Relaxed structures from a DFT study of these cases:
- an O vacancy with added N near the interface of amorphous SiO2 on amorphous InGaZnO4
- an O vacancy near the interface of amorphous SiO2 on amorphous InGaZnO4

They can include metastable forms and reference structures, such as a clean host or a free molecule. Learned potentials proposed many of the starting structures, and made any amorphous part.

A periodic cell (Ga20In20NO149Si35Zn20, charge +3), relaxed in r2SCAN:
245
Lattice="11 0 0 0 11 0 0 0 26.3236" pbc="T T T"
Si 9.31 10.174 0.093
O 7.616 10.055 0.173
O 4.644 10.345 0.273
O 6.71 1.979 0.404
O 9.759 0.635 0.469
Zn 0.496 5.872 0.495
O 1.56 7.558 0.49
Zn 8.823 2.229 0.608
O 4.636 3.85 0.579
Ga 6.274 0.245 0.699
O 2.12 2.603 0.708
O 1.959 10.485 0.771
In 5.434 5.881 0.912
O 9.606 6.068 1.017
O 6.731 7.511 1.174
O 9.999 9.128 1.161
Ga 0.889 8.9 1.801
Zn 3.018 3.987 1.914
In 8.721 7.625 1.948
In 1.815 1.136 2.144
O 9.066 3.338 2.168
O 1.103 4.885 2.177
Zn 4.504 9.597 2.411
O 6.076 10.972 2.48
O 4.326 5.567 2.676
Ga 10.682 3.817 2.827
O 2.582 8.609 2.779
O 10.888 7.639 3.099
O 0.681 10.45 3.102
O 3.459 0.092 3.22
O 6.046 3.043 3.182
O 0.514 2.27 3.389
O 3.207 2.706 3.403
Zn 7.892 2.667 3.496
Zn 3.605 7.17 3.615
O 8.156 8.633 3.741
Ga 5.557 4.688 3.788
Zn 0.843 6.095 3.792
Zn 7.399 10.419 3.804
In 5.015 1.369 3.887
O 7.034 5.829 3.966
O 5.027 8.482 4.013
Ga 2.213 10 4.085
O 8.571 0.952 4.206
O 10.3 4.795 4.455
In 10.658 0.774 4.586
Zn 6.636 7.609 4.643
In 9.973 8.314 4.842
O 2.415 6.332 4.923
Ga 2.558 2.385 5.096
O 6.151 0.082 5.22
O 1.792 0.725 5.343
O 4.798 4.809 5.471
In 8.377 5.231 5.451
O 7.371 3.35 5.578
O 2.65 9.172 5.647
O 10.707 9.991 5.708
Zn 4.966 9.515 5.755
O 4.293 2.106 5.856
Zn 10.875 3.818 6.127
O 1.859 3.728 6.21
Ga 3.136 5.114 6.232
O 0.234 7.173 6.195
O 8.606 7.285 6.2
In 7.915 1.333 6.269
O 10.149 2.021 6.256
Ga 1.977 7.669 6.458
Ga 5.667 3.629 6.649
O 6.057 7.995 6.655
In 1.991 10.649 7.173
O 9.517 4.937 7.277
O 8.161 10.486 7.286
O 3.142 6.545 7.424
O 4.244 10.282 7.417
Ga 4.532 1.107 7.529
O 6.169 1.986 7.543
Ga 7.589 8.678 7.487
Zn 10.068 10.053 7.498
Ga 10.086 6.825 7.612
O 6.595 4.986 7.688
O 3.998 4.044 7.924
Zn 5.271 6.706 7.996
O 2.788 1.394 8.148
Zn 10.464 1.851 8.237
O 1.669 8.769 8.197
O 0.335 0.141 8.429
O 8.531 2.287 8.356
Ga 8.102 4.113 8.406
O 9.344 8.4 8.412
Ga 2.45 3.132 8.524
O 0.633 3.366 8.861
O 0.328 6.311 8.944
O 6.854 9.011 9.234
Ga 6.886 1.579 9.283
In 2.259 7.137 9.435
In 4.837 9.645 9.413
O 5.129 0.755 9.496
O 4.378 7.646 9.543
Zn 4.932 4.16 9.728
Ga 10.781 4.763 9.73
O 8.924 4.862 9.914
Zn 1.083 9.824 9.929
O 6.742 3.299 10.072
In 8.624 9.77 10.058
O 3.279 3.104 10.312
O 5.874 5.715 10.53
O 7.71 0.541 10.582
O 3.013 10.216 10.638
O 3.059 5.77 10.794
O 8.367 7.568 10.838
O 10.446 10.326 10.852
In 3.54 1.181 10.991
Ga 7.45 5.001 11.102
O 1.45 8.169 11.257
Ga 4.562 6.658 11.404
O 9.678 2.356 11.543
O 0.432 4.91 11.464
Zn 2.302 4.171 11.593
N 8.165 6.829 11.784
Ga 10.641 0.83 11.896
O 1.388 1.515 11.987
In 7.656 2.128 11.985
O 5.552 1.712 12.114
O 4.685 8.33 12.269
In 0.567 6.771 12.544
Zn 10.359 3.791 12.654
O 7.458 4.117 12.703
In 2.724 9.298 12.659
O 3.609 0.472 13.199
O 4.597 5.46 13.156
O 9.634 10.827 13.371
Si 5.136 0.987 13.509
O 2.462 3.984 13.531
O 10.354 8.255 13.531
O 2.296 6.72 13.595
Zn 8.675 7.37 13.636
O 10.071 5.53 13.682
O 6.128 10.619 13.678
O 1.173 10.197 13.765
Ga 5.48 8.833 13.854
In 1.876 1.84 14.001
Si 3.162 5.418 13.996
O 10.799 2.561 14.116
In 5.901 3.982 14.111
Si 10.663 9.758 14.093
O 8.145 1.935 14.187
Zn 7.891 0.035 14.371
O 6.887 7.827 14.485
O 5.25 2.114 14.643
O 3.902 9.034 14.761
Si 9.464 2.428 15.033
Si 9.794 5.336 15.295
O 6.404 5.303 15.517
O 9.105 3.912 15.594
O 3.515 5.48 15.564
O 8.721 6.558 15.607
Si 7.069 6.701 15.739
O 10.199 9.815 15.669
O 2.233 1.927 15.939
O 0.147 5.52 16.118
O 9.791 1.387 16.222
Si 3.962 9.585 16.309
O 5.324 10.489 16.343
O 7.865 10.705 16.452
O 2.665 10.433 16.693
Si 9.513 10.867 16.698
O 4.494 3.611 17.027
Si 3.656 4.982 17.095
O 6.62 7.399 17.099
Si 2.449 0.978 17.203
Si 6.468 0.07 17.32
O 4.197 8.386 17.337
O 6.3 1.664 17.477
O 2.155 4.825 17.692
Si 0.641 5.401 17.665
Si 4.967 2.442 18.027
O 4.535 5.969 18.038
Si 5.272 7.396 18.027
O 3.757 1.371 18.094
O 1.172 1.032 18.176
O 9.935 10.661 18.214
O 0.591 6.912 18.25
O 10.617 4.444 18.471
O 6.508 10.365 18.756
Si 10.886 0.697 19.07
O 9.99 2.017 19.319
O 5.342 3.077 19.46
O 5.803 7.945 19.456
O 2.585 7.986 19.636
Si 1.107 7.325 19.724
Si 10.335 3.524 19.783
Si 5.872 9.502 19.979
O 4.323 9.865 20.282
O 0.325 0.022 20.446
O 3.118 4.078 20.424
O 0.137 8.396 20.449
O 1.197 5.968 20.582
O 0.668 3.435 20.688
Si 4.688 3.864 20.704
O 9.119 4.122 20.685
O 5.312 5.349 20.904
Si 3.307 8.754 20.875
Si 1.743 4.549 21.108
Si 0.6 9.7 21.317
O 6.683 9.766 21.33
O 2.164 9.53 21.704
O 4.038 7.624 21.782
O 4.896 3.008 22.052
Si 5.037 6.397 22.108
Si 8.803 3.991 22.27
O 7.494 3.088 22.517
O 6.474 7.008 22.474
O 1.929 4.727 22.697
O 10.813 9.838 22.695
Si 6.729 10.408 22.838
O 6.055 0.872 22.898
O 8.894 8.085 22.854
Si 6.077 2.471 23.009
O 10.134 3.43 22.995
O 8.551 5.443 22.997
O 8.315 10.647 23.117
Si 7.875 6.906 23.227
O 4.402 5.55 23.36
Si 9.427 9.522 23.411
Si 2.935 5.077 23.898
O 6.046 9.456 23.933
O 5.751 2.949 24.526
Si 10.56 3.463 24.559
O 2.399 6.373 24.735
O 0.729 2.371 24.798
O 2.974 3.72 24.793
O 7.627 6.95 24.845
O 9.702 9.503 24.997
O 10.913 4.958 25.146
O 2.853 9.137 25.071
O 2.996 0.964 25.163
O 9.129 3.216 25.328
Si 2.229 2.41 25.414
In 8.732 5.305 25.665
Si 2.779 7.623 25.696
In 6.275 8.46 25.659
Si 3.093 10.514 25.921
Si 5.933 3.292 26.089
O 4.335 7.363 26.207
O 6.882 4.615 26.319

A periodic cell (Ga20In20NO149Si35Zn20, charge +3, net moment 2 μB), relaxed in r2SCAN:
245
Lattice="11 0 0 0 11 0 0 0 26.3236" pbc="T T T"
Si 9.31 10.172 0.088
O 7.616 10.054 0.168
O 4.633 10.348 0.285
O 6.711 1.978 0.4
O 9.761 0.632 0.467
Zn 0.5 5.868 0.497
O 1.56 7.555 0.488
Zn 8.821 2.224 0.609
O 4.637 3.848 0.58
Ga 6.273 0.245 0.695
O 2.116 2.606 0.712
O 1.942 10.486 0.768
In 5.436 5.878 0.913
O 9.612 6.063 1.025
O 6.747 7.499 1.171
O 9.998 9.124 1.155
Ga 0.878 8.905 1.796
Zn 3.013 3.991 1.916
In 8.733 7.621 1.964
In 1.792 1.139 2.143
O 9.062 3.336 2.167
O 1.096 4.888 2.185
Zn 4.489 9.613 2.387
O 6.074 10.984 2.476
O 4.319 5.571 2.671
Ga 10.672 3.82 2.834
O 2.551 8.614 2.777
O 10.861 7.646 3.109
O 0.663 10.459 3.106
O 3.442 0.1 3.207
O 6.041 3.05 3.179
O 0.508 2.277 3.403
O 3.204 2.717 3.406
Zn 7.886 2.671 3.498
Zn 3.583 7.175 3.597
O 8.151 8.641 3.75
Ga 5.548 4.691 3.786
Zn 0.819 6.102 3.798
Zn 7.386 10.427 3.81
In 5.001 1.377 3.877
O 7.029 5.832 3.96
O 5.003 8.493 3.971
Ga 2.201 10.007 4.082
O 8.57 0.954 4.206
O 10.28 4.8 4.46
In 10.655 0.772 4.604
Zn 6.603 7.616 4.596
O 2.4 6.338 4.915
In 9.967 8.339 4.859
Ga 2.55 2.397 5.096
O 6.121 0.09 5.209
O 1.797 0.733 5.34
O 4.791 4.821 5.469
In 8.357 5.245 5.464
O 7.364 3.353 5.574
O 2.658 9.172 5.637
Zn 4.938 9.521 5.733
O 10.765 9.985 5.739
O 4.29 2.128 5.857
Zn 10.862 3.824 6.128
O 1.848 3.738 6.213
Ga 3.126 5.122 6.221
O 0.223 7.172 6.201
O 8.605 7.301 6.223
In 7.911 1.34 6.265
O 10.147 2.024 6.266
Ga 1.966 7.679 6.451
Ga 5.655 3.629 6.643
O 6.034 7.99 6.592
O 8.2 10.448 7.15
In 1.971 10.652 7.167
O 9.511 4.944 7.282
O 3.139 6.554 7.412
Ga 7.578 8.68 7.423
O 4.224 10.296 7.405
Ga 4.515 1.118 7.522
O 6.165 1.981 7.541
Zn 10.068 10.033 7.527
Ga 10.081 6.831 7.627
O 6.594 4.992 7.668
O 3.99 4.051 7.925
Zn 5.252 6.736 7.953
O 2.771 1.404 8.137
Zn 10.454 1.848 8.247
O 1.658 8.769 8.188
O 0.328 0.14 8.448
O 8.523 2.295 8.361
Ga 8.094 4.12 8.4
Ga 2.438 3.14 8.521
O 9.316 8.38 8.461
O 0.62 3.371 8.87
O 0.335 6.309 8.945
O 6.818 9.062 9.12
Ga 6.864 1.587 9.287
In 2.264 7.14 9.426
In 4.816 9.659 9.39
O 5.106 0.773 9.5
O 4.376 7.654 9.528
Zn 4.912 4.186 9.726
Ga 10.776 4.772 9.738
O 8.911 4.916 9.909
Zn 1.057 9.811 9.935
O 6.738 3.321 10.063
In 8.556 9.713 10.082
O 3.268 3.104 10.311
O 5.891 5.745 10.514
O 7.71 0.542 10.561
O 3.002 10.21 10.629
O 3.087 5.76 10.767
O 10.399 10.286 10.85
In 3.513 1.178 10.985
Ga 7.444 5.017 11.068
O 1.46 8.163 11.248
Ga 4.574 6.678 11.384
O 9.693 2.353 11.532
O 0.424 4.91 11.475
O 7.732 8.118 11.521
Zn 2.306 4.186 11.588
N 8.2 6.999 11.799
Ga 10.627 0.801 11.876
O 1.378 1.472 11.982
In 7.675 2.14 11.966
O 5.589 1.739 12.116
O 4.683 8.33 12.262
In 0.563 6.774 12.531
Zn 10.342 3.795 12.66
O 7.513 4.165 12.676
In 2.744 9.29 12.656
O 4.609 5.447 13.146
O 3.634 0.484 13.176
O 9.672 10.831 13.388
Si 5.164 0.991 13.498
O 2.477 3.966 13.518
O 10.376 8.244 13.538
O 2.3 6.695 13.575
O 10.057 5.529 13.729
Zn 8.761 7.267 13.725
O 6.151 10.616 13.665
Ga 5.537 8.812 13.824
O 1.203 10.173 13.779
In 1.878 1.832 13.987
Si 3.173 5.402 13.986
O 10.811 2.581 14.118
In 5.925 3.979 14.082
Si 10.69 9.745 14.101
O 8.164 1.942 14.169
Zn 7.912 0.035 14.356
O 6.937 7.779 14.465
O 5.28 2.113 14.639
O 3.957 9.017 14.744
Si 9.481 2.414 15.033
Si 9.806 5.301 15.346
O 6.42 5.279 15.513
O 9.114 3.88 15.634
O 3.518 5.465 15.557
O 8.736 6.521 15.689
Si 7.077 6.678 15.748
O 10.216 9.785 15.674
O 2.243 1.93 15.924
O 0.176 5.486 16.134
O 9.816 1.356 16.202
Si 3.988 9.577 16.288
O 5.349 10.479 16.338
O 7.882 10.695 16.447
O 2.688 10.434 16.647
Si 9.53 10.844 16.694
O 4.516 3.604 17.022
Si 3.67 4.969 17.088
O 6.606 7.402 17.083
Si 2.465 0.97 17.18
Si 6.486 0.061 17.319
O 4.191 8.39 17.337
O 6.318 1.654 17.479
O 2.178 4.803 17.703
Si 0.667 5.381 17.681
Si 4.982 2.432 18.021
O 4.541 5.965 18.03
Si 5.266 7.397 18.022
O 3.77 1.361 18.076
O 1.188 1.008 18.154
O 9.949 10.644 18.212
O 0.611 6.896 18.254
O 10.636 4.43 18.485
O 6.52 10.357 18.756
Si 10.909 0.68 19.06
O 10.014 1.999 19.313
O 5.346 3.065 19.457
O 5.805 7.94 19.45
O 2.596 7.973 19.643
Si 1.119 7.313 19.729
Si 10.349 3.504 19.791
Si 5.878 9.495 19.977
O 4.329 9.859 20.284
O 0.356 0.009 20.434
O 3.125 4.07 20.427
O 0.147 8.385 20.452
O 1.201 5.955 20.586
O 0.678 3.419 20.702
Si 4.694 3.854 20.702
O 9.124 4.095 20.683
O 5.321 5.338 20.905
Si 3.317 8.745 20.88
Si 1.75 4.538 21.115
Si 0.613 9.69 21.316
O 6.687 9.757 21.33
O 2.174 9.515 21.713
O 4.051 7.616 21.786
O 4.9 2.998 22.049
Si 5.048 6.387 22.11
Si 8.807 3.979 22.269
O 7.497 3.081 22.523
O 6.484 7.001 22.473
O 1.937 4.721 22.702
O 10.817 9.842 22.688
O 8.904 8.082 22.848
Si 6.732 10.4 22.838
O 6.056 0.864 22.901
Si 6.079 2.463 23.011
O 10.136 3.421 22.998
O 8.563 5.439 22.982
O 8.317 10.643 23.113
Si 7.888 6.899 23.221
O 4.412 5.541 23.363
Si 9.432 9.52 23.405
Si 2.944 5.073 23.902
O 6.051 9.448 23.936
O 5.746 2.942 24.526
Si 10.562 3.461 24.562
O 2.409 6.372 24.735
O 0.73 2.369 24.801
O 2.978 3.718 24.799
O 7.643 6.943 24.839
O 9.704 9.502 24.992
O 10.915 4.957 25.147
O 2.852 9.137 25.074
O 2.994 0.964 25.167
O 9.131 3.215 25.332
Si 2.229 2.41 25.418
In 8.736 5.302 25.676
Si 2.782 7.622 25.699
In 6.292 8.448 25.657
Si 3.084 10.514 25.925
Si 5.932 3.29 26.087
O 4.34 7.366 26.212
O 6.88 4.614 26.312

A periodic cell (Ga20In20NO149Si35Zn20, charge +3, net moment 2 μB), relaxed in r2SCAN:
245
Lattice="11 0 0 0 11 0 0 0 26.3236" pbc="T T T"
O 6.857 4.56 0.009
Si 9.295 10.133 0.082
O 7.599 9.996 0.161
O 4.609 10.302 0.327
O 6.68 1.923 0.398
O 9.723 0.587 0.511
Zn 0.468 5.809 0.533
O 1.54 7.496 0.516
Zn 8.794 2.188 0.647
O 4.609 3.798 0.595
Ga 6.264 0.188 0.714
O 2.076 2.558 0.734
O 1.924 10.435 0.798
In 5.414 5.828 0.92
O 9.577 6 1.05
O 9.989 9.067 1.133
O 6.719 7.456 1.178
Ga 0.87 8.857 1.811
Zn 3 3.941 1.926
In 8.711 7.583 1.956
In 1.793 1.09 2.17
O 9.08 3.232 2.243
O 1.078 4.83 2.223
Zn 4.487 9.556 2.415
O 6.083 10.925 2.504
O 4.326 5.516 2.693
O 2.548 8.565 2.803
Ga 10.67 3.764 2.913
O 10.86 7.595 3.105
O 0.663 10.421 3.13
O 3.447 0.047 3.242
O 6.058 2.987 3.194
O 3.223 2.661 3.405
O 0.562 2.246 3.507
Zn 7.894 2.611 3.588
Zn 3.583 7.118 3.606
Ga 5.558 4.627 3.798
Zn 0.803 6.051 3.829
O 8.135 8.575 3.759
Zn 7.388 10.37 3.846
In 5.015 1.321 3.897
O 7.04 5.753 4.034
O 5.007 8.43 4.003
Ga 2.199 9.954 4.107
O 8.563 0.877 4.287
O 10.259 4.754 4.525
In 10.65 0.718 4.644
Zn 6.607 7.546 4.615
O 2.403 6.28 4.926
In 9.945 8.237 4.859
Ga 2.509 2.342 5.068
O 6.128 0.025 5.271
O 1.798 0.665 5.388
O 4.799 4.742 5.478
O 7.342 3.239 5.623
In 8.291 5.16 5.609
O 2.681 9.124 5.664
O 10.681 9.913 5.718
Zn 4.955 9.446 5.767
O 4.271 2.059 5.854
O 1.865 3.671 6.237
Zn 10.861 3.788 6.184
Ga 3.141 5.061 6.223
O 0.231 7.116 6.201
O 10.126 1.985 6.298
O 8.613 7.239 6.274
In 7.931 1.267 6.364
Ga 1.975 7.619 6.457
O 6.076 7.962 6.639
Ga 5.656 3.575 6.694
In 2.055 10.595 7.208
Ga 4.551 1.041 7.442
O 9.508 4.86 7.375
O 3.172 6.505 7.404
O 8.22 10.437 7.433
Ga 7.618 8.599 7.511
Zn 10.152 9.925 7.539
O 4.282 10.226 7.474
O 6.155 1.897 7.625
O 6.653 4.973 7.625
Ga 10.107 6.749 7.643
O 4.049 4.025 7.925
Zn 5.252 6.693 7.944
O 2.886 1.331 8.248
O 1.669 8.698 8.189
Zn 10.476 1.799 8.254
O 0.397 0.111 8.383
O 8.534 2.205 8.482
Ga 2.509 3.096 8.524
O 9.373 8.306 8.492
Ga 8.028 4.056 8.572
O 0.679 3.297 8.864
O 0.403 6.202 8.896
O 6.872 8.95 9.245
Ga 6.838 1.502 9.412
In 2.29 7.05 9.424
O 4.387 7.627 9.517
In 4.863 9.599 9.493
O 5.198 0.64 9.738
Ga 10.808 4.689 9.732
Zn 4.953 4.244 9.804
O 6.731 3.306 9.946
Zn 1.092 9.718 9.918
O 8.943 4.95 9.988
In 8.594 9.827 9.983
O 3.34 3.078 10.3
O 6.073 5.854 10.518
O 3.299 5.671 10.658
O 2.977 10.109 10.688
O 10.449 10.392 10.692
O 7.799 0.597 10.879
In 3.405 1.117 10.918
Ga 7.718 5.656 11.22
O 1.408 8.081 11.2
O 9.885 2.564 11.337
O 0.559 4.967 11.406
Ga 4.683 6.693 11.378
Ga 10.725 0.95 11.639
Zn 2.408 4.206 11.554
In 7.853 2.701 11.74
N 8.586 7.351 11.747
O 8.128 8.496 11.848
O 1.447 1.563 11.896
O 4.796 8.366 12.236
O 5.846 2.204 12.267
In 0.421 6.803 12.531
Zn 10.658 3.817 12.677
O 7.604 4.561 12.664
In 2.749 9.054 12.673
Zn 7.999 0.204 12.989
O 3.768 0.797 13.048
O 4.586 5.539 13.102
O 9.915 0.003 13.155
Si 5.291 1.244 13.469
O 2.436 4.087 13.491
O 2.301 6.83 13.471
O 6.191 10.782 13.483
O 10.444 8.384 13.565
O 10.187 5.515 13.674
O 8.246 1.988 13.825
Ga 5.604 9.012 13.795
O 1.361 10.257 13.784
In 1.987 1.86 13.929
In 5.952 4.019 13.92
Si 3.154 5.514 13.949
Si 10.816 9.917 13.972
O 10.883 2.55 14.09
O 6.965 7.988 14.566
O 5.319 2.225 14.734
Zn 8.935 8.257 14.747
O 3.972 9.15 14.65
Si 9.445 2.415 14.848
Si 9.757 5.307 15.225
O 9.026 3.889 15.419
O 6.305 5.359 15.371
O 3.428 5.575 15.531
O 10.011 9.864 15.469
O 8.683 6.528 15.649
Si 7 6.705 15.693
O 2.284 1.996 15.869
O 9.655 1.401 16.078
O 0.053 5.468 16.138
Si 3.974 9.664 16.227
O 5.322 10.563 16.29
O 2.661 10.496 16.612
Si 9.394 10.92 16.623
O 7.819 10.619 16.662
O 4.482 3.687 17.002
Si 2.485 1.048 17.134
Si 3.593 5.022 17.051
O 6.572 7.34 17.093
O 4.172 8.431 17.224
Si 6.422 0.121 17.343
O 6.32 1.728 17.458
O 2.102 4.794 17.65
Si 0.577 5.334 17.668
O 3.791 1.411 18.029
Si 4.982 2.507 17.977
O 4.418 6.033 18.017
Si 5.199 7.434 17.981
O 10.098 10.647 18.024
O 1.218 1.162 18.112
O 0.512 6.842 18.265
O 10.588 4.354 18.486
O 6.273 10.481 18.811
Si 10.962 0.668 18.97
O 9.996 1.917 19.319
O 5.323 3.118 19.431
O 5.694 8.002 19.412
Si 1.016 7.258 19.741
O 2.494 7.927 19.667
Si 10.318 3.428 19.795
Si 5.715 9.539 19.996
O 0.446 10.915 20.29
O 3.087 4.085 20.422
O 4.166 9.842 20.358
O 0.026 8.323 20.451
O 1.105 5.906 20.608
O 0.649 3.36 20.709
Si 4.659 3.865 20.689
O 9.089 4.011 20.691
O 5.293 5.342 20.916
Si 3.2 8.68 20.927
Si 1.701 4.501 21.121
Si 0.52 9.646 21.272
O 6.548 9.744 21.351
O 3.98 7.568 21.81
O 2.034 9.383 21.789
O 4.867 2.994 22.03
Si 5.001 6.363 22.136
Si 8.766 3.927 22.275
O 7.458 3.026 22.544
O 6.429 6.99 22.516
O 10.642 9.939 22.568
O 1.9 4.674 22.71
O 5.94 0.842 22.925
O 8.858 8.059 22.863
Si 6.594 10.368 22.865
Si 6.019 2.44 23.012
O 10.093 3.385 23.023
O 8.514 5.403 22.959
Si 7.852 6.863 23.225
O 8.171 10.6 23.173
O 4.374 5.497 23.381
Si 9.344 9.525 23.39
Si 2.904 5.026 23.913
O 5.907 9.422 23.968
O 5.699 2.926 24.53
Si 10.527 3.414 24.584
O 2.371 6.325 24.748
O 0.694 2.319 24.82
O 2.935 3.673 24.817
O 7.624 6.901 24.849
O 9.708 9.522 24.963
O 2.825 9.088 25.105
O 2.966 0.916 25.199
O 10.884 4.91 25.169
Si 2.193 2.361 25.438
O 9.102 3.168 25.363
In 8.708 5.258 25.686
Si 2.753 7.568 25.716
In 6.253 8.399 25.658
Si 3.065 10.464 25.953
Si 5.901 3.241 26.094
O 4.311 7.309 26.225

A periodic cell (Ga20In20NO149Si35Zn20, charge +1), relaxed in r2SCAN:
245
Lattice="11 0 0 0 11 0 0 0 26.3236" pbc="T T T"
O 7.615 9.992 0.146
Si 9.31 10.114 0.092
O 4.702 10.296 0.162
O 6.701 1.922 0.394
O 9.739 0.58 0.477
O 1.54 7.492 0.512
Zn 8.819 2.18 0.636
O 4.625 3.784 0.583
Zn 0.451 5.806 0.577
Ga 6.282 0.183 0.714
O 2.139 2.521 0.733
O 2.029 10.427 0.801
In 5.412 5.827 0.936
O 9.548 6.04 1.011
O 6.649 7.502 1.179
O 9.996 9.06 1.153
In 8.651 7.599 1.919
Ga 0.919 8.783 1.861
Zn 3.02 3.903 1.958
In 1.879 1.035 2.188
O 9.064 3.268 2.205
O 1.09 4.777 2.2
O 6.098 10.844 2.486
Zn 4.62 9.435 2.588
O 4.33 5.445 2.695
O 2.69 8.495 2.803
Ga 10.703 3.675 2.875
O 10.965 7.527 3.082
O 0.736 10.31 3.129
O 6.046 2.907 3.177
O 3.518 10.971 3.266
O 0.493 2.097 3.365
O 3.195 2.581 3.429
Zn 7.893 2.528 3.509
Zn 3.676 7.048 3.7
O 8.188 8.573 3.712
Ga 5.588 4.566 3.798
O 7.059 5.684 3.944
Zn 0.85 5.97 3.869
Zn 7.419 10.326 3.868
In 5.044 1.254 3.955
O 5.143 8.288 4.147
Ga 2.265 9.879 4.113
O 8.586 0.855 4.25
O 10.371 4.621 4.503
In 10.677 0.653 4.65
Zn 6.816 7.457 4.813
In 10.002 8.203 4.809
O 2.449 6.212 4.948
Ga 2.597 2.28 5.152
O 6.146 10.944 5.252
O 1.816 0.623 5.372
In 8.419 5.014 5.428
O 4.816 4.654 5.469
O 7.338 3.202 5.596
O 2.728 9.065 5.672
O 10.714 9.86 5.729
O 4.316 1.974 5.913
Zn 5.008 9.373 5.857
O 8.643 7.035 5.963
O 1.897 3.63 6.232
O 0.258 7.054 6.154
O 10.147 1.927 6.293
Zn 10.914 3.718 6.272
Ga 3.189 5.018 6.277
In 7.957 1.277 6.355
Ga 1.986 7.573 6.486
Ga 5.669 3.521 6.724
O 6.166 7.931 6.799
In 2.072 10.547 7.201
O 9.488 4.79 7.325
O 8.227 10.441 7.279
O 3.192 6.47 7.427
Ga 10.047 6.671 7.534
O 4.301 10.185 7.528
Ga 4.588 1.002 7.615
O 6.209 1.853 7.637
Zn 10.1 9.886 7.563
O 6.599 4.915 7.691
Ga 7.533 8.777 7.696
O 4.038 3.967 7.922
Zn 5.387 6.608 8.113
O 2.852 1.296 8.24
O 1.678 8.656 8.163
Zn 10.466 1.721 8.289
O 9.257 8.209 8.321
O 0.397 0.043 8.367
O 8.562 2.17 8.491
Ga 2.501 3.06 8.546
Ga 8.005 4.013 8.591
O 0.66 3.275 8.797
O 0.369 6.182 8.822
In 2.284 7 9.407
O 6.876 9.124 9.405
Ga 6.925 1.406 9.478
O 4.393 7.632 9.53
In 4.818 9.607 9.623
O 5.166 0.678 9.703
Ga 10.789 4.668 9.685
Zn 4.981 4.206 9.841
O 6.729 3.239 9.937
Zn 1.098 9.719 9.906
O 8.942 4.881 9.968
O 3.309 3.059 10.308
In 8.642 9.434 10.444
O 6.139 5.897 10.494
O 3.369 5.622 10.59
O 2.954 10.121 10.725
O 10.466 10.366 10.709
O 7.848 0.546 10.933
In 3.347 1.123 10.979
O 1.385 8.067 11.1
Ga 7.853 5.896 11.196
O 0.552 4.984 11.338
O 9.885 2.569 11.379
Ga 4.713 6.695 11.359
N 8.95 7.436 11.406
Zn 2.393 4.252 11.538
Ga 10.659 0.919 11.681
In 7.863 2.825 11.754
O 1.387 1.561 11.904
O 4.711 8.393 12.214
O 5.853 2.28 12.259
In 0.056 6.926 12.265
O 8.065 8.406 12.282
O 7.56 4.712 12.613
Zn 10.75 3.831 12.688
In 2.613 8.919 12.717
Zn 7.963 0.246 12.979
O 3.755 0.938 13.079
O 4.498 5.599 13.084
O 9.881 10.974 13.196
O 2.142 6.829 13.369
Si 5.29 1.352 13.48
O 2.368 4.102 13.47
O 6.13 10.858 13.488
O 10.195 5.519 13.637
O 10.549 8.398 13.742
O 8.232 2.039 13.819
Ga 5.516 9.086 13.751
O 1.357 10.322 13.777
In 1.923 1.815 13.941
In 5.941 4.149 13.887
Si 3.033 5.566 13.898
O 10.856 2.574 14.141
Zn 8.689 8.081 14.067
Si 10.818 9.955 14.094
O 3.889 9.201 14.641
O 5.35 2.345 14.733
O 6.757 8.079 14.67
Si 9.398 2.482 14.872
Si 9.706 5.387 15.167
O 8.973 3.972 15.396
O 6.216 5.443 15.402
O 3.324 5.627 15.492
O 8.612 6.613 15.471
O 10.186 10.064 15.595
Si 6.953 6.782 15.708
O 2.247 1.973 15.884
O 10.959 5.559 16.147
O 9.542 1.541 16.169
Si 3.944 9.697 16.212
O 5.262 10.64 16.259
Si 9.372 0.009 16.637
O 7.791 10.678 16.603
O 2.633 10.487 16.692
O 4.405 3.725 16.989
Si 3.53 5.071 17.004
Si 2.434 1.051 17.165
O 6.62 7.301 17.189
O 4.225 8.459 17.186
Si 6.401 0.161 17.288
O 6.266 1.764 17.445
O 2.041 4.839 17.625
Si 0.528 5.412 17.645
Si 4.928 2.545 17.95
O 4.357 6.072 17.987
Si 5.2 7.442 17.977
O 1.158 1.169 18.139
O 3.732 1.459 18.06
O 9.949 10.758 18.113
O 0.525 6.913 18.266
O 10.542 4.461 18.508
O 6.262 10.49 18.753
Si 10.885 0.737 19.007
O 9.961 2.018 19.366
O 5.309 3.161 19.401
O 5.646 8.022 19.428
Si 1.052 7.325 19.728
O 2.521 8.012 19.653
Si 10.289 3.53 19.808
Si 5.733 9.572 19.963
O 0.371 10.995 20.342
O 3.077 4.075 20.428
O 0.055 8.378 20.447
O 4.205 9.909 20.39
O 1.173 5.984 20.612
O 0.625 3.449 20.709
Si 4.656 3.886 20.67
O 9.081 4.122 20.731
O 5.254 5.378 20.891
Si 3.223 8.747 20.925
Si 1.709 4.553 21.115
Si 0.524 9.701 21.277
O 6.611 9.78 21.294
O 3.973 7.614 21.817
O 2.053 9.468 21.769
O 4.902 3.019 22.011
Si 4.986 6.393 22.119
Si 8.776 3.964 22.312
O 6.436 6.979 22.48
O 7.484 3.036 22.55
O 10.672 9.917 22.606
O 1.898 4.696 22.708
Si 6.63 10.373 22.822
O 5.97 0.848 22.893
O 8.855 8.056 22.87
Si 6.04 2.446 23
O 10.113 3.414 23.031
O 8.501 5.411 23.06
O 8.203 10.607 23.163
Si 7.824 6.889 23.257
O 4.368 5.52 23.365
Si 9.358 9.516 23.405
Si 2.904 5.038 23.91
O 5.944 9.391 23.886
O 5.716 2.916 24.521
Si 10.545 3.428 24.597
O 2.356 6.333 24.734
O 0.711 2.334 24.833
O 2.947 3.678 24.802
O 7.571 6.945 24.869
O 9.719 9.493 24.974
O 2.832 9.081 25.082
O 2.977 0.913 25.151
O 10.895 4.92 25.185
Si 2.221 2.357 25.438
O 9.112 3.174 25.356
In 8.7 5.275 25.653
Si 2.746 7.569 25.709
In 6.173 8.458 25.659
Si 3.12 10.464 25.917
Si 5.919 3.237 26.09
O 4.299 7.286 26.203
O 6.86 4.569 26.315
